Relaxed point defects in CaY2O4 (Pnma)

Each is one defect in a periodic cell, named by the atoms that it adds and removes. Nearby atoms may have rearranged, and its site needn't be the most stable one. Unless it was free, the lattice is the bulk crystal's, which may come from another functional.

One O vacancy (Ca12O47Y24, charge +2), loosely relaxed in r2SCAN:
83
Lattice="9.7761 0 0 0 10.1098 0 0 0 11.7183" pbc="T T T"
O 1.362 2.532 0.067
O 1.316 5.897 0.091
O 1.362 9.259 0.068
O 4.106 5.897 1.034
O 4.107 2.516 1.059
O 4.107 9.275 1.058
Y 9.041 2.535 1.218
Y 9.041 9.257 1.217
Y 9.064 5.895 1.272
Y 5.691 0.841 1.415
Y 5.67 4.217 1.359
Y 5.672 7.577 1.358
Ca 2.405 0.838 1.579
Ca 2.361 4.205 1.693
Ca 2.36 7.58 1.694
O 7.037 2.534 2.165
O 7.02 5.897 2.159
O 7.038 9.259 2.166
O 0.125 0.841 2.332
O 0.029 4.188 2.418
O 0.028 7.605 2.419
O 5.001 0.84 3.535
O 4.983 4.206 3.483
O 4.982 7.586 3.482
O 2.159 2.566 3.642
O 2.158 9.231 3.642
O 2.126 5.897 3.702
Ca 7.268 4.239 4.115
Ca 7.266 7.543 4.114
Y 0.87 0.845 4.302
Ca 7.283 0.84 4.259
Y 0.816 4.216 4.517
Y 0.816 7.578 4.517
Y 4.154 2.537 4.583
Y 4.163 5.897 4.572
Y 4.155 9.254 4.582
O 8.996 5.897 4.804
O 9.156 2.388 4.99
O 9.159 9.411 4.992
O 6.263 5.895 5.726
O 6.278 2.523 5.757
O 6.279 9.27 5.757
O 3.564 4.217 6.131
O 3.563 7.576 6.132
O 3.365 0.84 6.161
O 0.655 4.263 6.744
O 0.655 7.53 6.743
Y 8.91 5.898 7.089
Y 8.786 2.638 7.175
Y 5.581 4.224 7.242
Y 5.581 7.567 7.241
Y 8.786 9.152 7.175
Y 5.564 0.842 7.268
Ca 2.4 5.894 7.582
Ca 2.511 2.658 7.698
Ca 2.509 9.13 7.699
O 7.687 0.84 8.077
O 7.644 4.209 8.132
O 7.643 7.583 8.134
O 4.967 2.532 8.475
O 4.983 5.896 8.458
O 4.97 9.261 8.476
O 0.386 2.454 8.846
O 0.384 9.338 8.846
O 0.022 5.896 9.122
O 2.815 0.842 9.545
O 2.775 4.234 9.48
O 2.776 7.558 9.481
Ca 7.133 2.526 10.034
Ca 7.327 5.896 9.971
Ca 7.133 9.268 10.036
Y 0.715 0.84 10.278
Y 0.695 4.201 10.273
Y 0.695 7.591 10.274
Y 3.974 2.529 10.506
Y 4.033 5.895 10.45
Y 3.974 9.265 10.504
O 5.568 4.187 10.836
O 5.567 7.605 10.835
O 5.567 0.843 10.86
O 8.467 0.842 11.389
O 8.464 4.178 11.415
O 8.464 7.613 11.415

One O vacancy (Ca12O47Y24), loosely relaxed in r2SCAN:
83
Lattice="9.7761 0 0 0 10.1098 0 0 0 11.7183" pbc="T T T"
O 1.338 2.53 0.194
O 1.345 5.896 0.189
O 1.338 9.259 0.194
O 4.175 2.532 0.97
O 4.175 5.896 0.956
O 4.175 9.258 0.97
Y 5.731 0.839 1.307
Y 9.078 2.522 1.347
Y 5.746 4.213 1.289
Y 9.078 5.895 1.332
Y 5.747 7.578 1.289
Y 9.078 9.269 1.346
Ca 2.409 0.839 1.725
Ca 2.41 4.208 1.708
Ca 2.41 7.58 1.708
O 7.029 2.521 2.192
O 7.038 5.895 2.178
O 7.03 9.269 2.194
O 0.066 0.84 2.48
O 0.04 4.214 2.485
O 0.042 7.577 2.484
O 4.937 0.841 3.388
O 4.97 4.225 3.372
O 4.97 7.564 3.372
O 2.155 2.543 3.625
O 2.149 5.894 3.645
O 2.154 9.248 3.626
Ca 7.302 0.842 4.148
Ca 7.316 4.218 4.133
Ca 7.315 7.574 4.135
Y 4.193 2.553 4.482
Y 4.189 5.895 4.52
Y 4.193 9.237 4.479
Y 0.859 0.841 4.574
Y 0.857 4.21 4.554
Y 0.859 7.579 4.553
O 9.064 2.532 4.889
O 9.063 5.895 4.889
O 9.065 9.258 4.888
O 6.235 2.522 5.666
O 6.243 5.895 5.666
O 6.235 9.268 5.664
O 3.533 4.233 6.024
O 3.533 7.557 6.025
O 0.719 4.214 6.838
O 0.72 7.576 6.838
O 0.694 0.839 6.851
Y 5.599 0.84 7.21
Y 8.919 2.523 7.154
Y 5.574 4.202 7.18
Y 8.922 5.896 7.164
Y 5.575 7.587 7.18
Y 8.92 9.264 7.155
Ca 2.48 5.895 7.549
Ca 2.404 2.567 7.633
Ca 2.406 9.222 7.633
O 7.622 4.205 8.049
O 7.631 0.84 8.058
O 7.621 7.584 8.05
O 4.811 2.519 8.321
O 4.818 5.894 8.318
O 4.812 9.27 8.322
O 9.742 2.529 9.229
O 9.739 9.261 9.23
O 9.698 5.895 9.253
O 2.738 4.208 9.526
O 2.739 7.581 9.529
O 2.74 0.84 9.554
Ca 7.371 2.532 10.005
Ca 7.357 5.897 9.989
Ca 7.37 9.26 10.006
Y 0.697 0.839 10.392
Y 4.046 2.522 10.41
Y 0.695 4.213 10.391
Y 4.041 5.894 10.399
Y 0.694 7.578 10.39
Y 4.046 9.269 10.41
O 5.613 0.84 10.743
O 5.613 4.209 10.73
O 5.612 7.579 10.729
O 8.431 0.841 11.527
O 8.421 4.201 11.53
O 8.42 7.588 11.53

One O vacancy (Ca12O47Y24, charge +1, atomic moments summing to 0.5 μB), loosely relaxed in r2SCAN:
83
Lattice="9.7761 0 0 0 10.1098 0 0 0 11.7183" pbc="T T T"
O 1.315 2.519 0.235
O 1.327 5.899 0.224
O 1.315 9.277 0.235
O 4.177 5.899 0.947
O 4.202 2.474 0.968
O 4.2 9.321 0.966
Y 5.795 0.842 1.199
Y 5.734 4.216 1.288
Y 5.735 7.582 1.288
Y 9.057 2.531 1.367
Y 9.063 5.898 1.364
Y 9.056 9.267 1.366
Ca 2.401 0.842 1.663
Ca 2.409 4.214 1.742
Ca 2.408 7.579 1.743
O 6.987 2.492 2.247
O 7.011 5.898 2.21
O 6.988 9.304 2.248
O 0.012 4.211 2.52
O 0.011 7.586 2.52
O 9.706 0.843 2.582
O 4.899 4.212 3.336
O 4.899 7.585 3.335
O 2.158 2.529 3.628
O 2.158 9.27 3.628
O 2.134 5.898 3.656
Ca 7.52 0.844 4.103
Ca 7.304 4.211 4.143
Ca 7.304 7.583 4.144
Y 4.181 2.562 4.512
Y 4.185 5.899 4.494
Y 4.182 9.234 4.511
Y 0.928 0.845 4.585
Y 0.846 4.215 4.572
Y 0.847 7.582 4.573
O 9.094 2.521 4.93
O 9.065 5.899 4.92
O 9.095 9.276 4.93
O 6.205 2.53 5.606
O 6.21 5.898 5.646
O 6.206 9.267 5.607
O 3.54 0.843 5.947
O 3.542 4.17 5.985
O 3.541 7.627 5.986
O 0.772 0.843 6.868
O 0.75 4.222 6.863
O 0.751 7.575 6.862
Y 5.609 0.844 7.136
Y 8.963 2.528 7.188
Y 5.594 4.213 7.179
Y 8.94 5.899 7.189
Y 5.594 7.584 7.179
Y 8.964 9.266 7.188
Ca 2.48 2.533 7.583
Ca 2.461 5.901 7.584
Ca 2.48 9.268 7.585
O 7.639 0.842 8.006
O 7.629 4.206 8.034
O 7.628 7.591 8.035
O 4.801 2.514 8.287
O 4.78 5.898 8.283
O 4.802 9.282 8.287
O 9.694 2.529 9.287
O 9.695 5.898 9.286
O 9.693 9.268 9.287
O 2.737 4.205 9.546
O 2.737 7.59 9.546
O 2.734 0.843 9.56
Ca 7.373 2.541 9.989
Ca 7.375 5.9 10.028
Ca 7.373 9.258 9.992
Y 0.689 0.843 10.41
Y 4.055 2.529 10.388
Y 0.697 4.215 10.417
Y 4.047 5.897 10.398
Y 0.697 7.582 10.417
Y 4.055 9.268 10.388
O 5.639 0.844 10.704
O 5.609 4.207 10.72
O 5.609 7.588 10.72
O 8.373 0.845 11.58
O 8.402 4.208 11.562
O 8.403 7.588 11.563
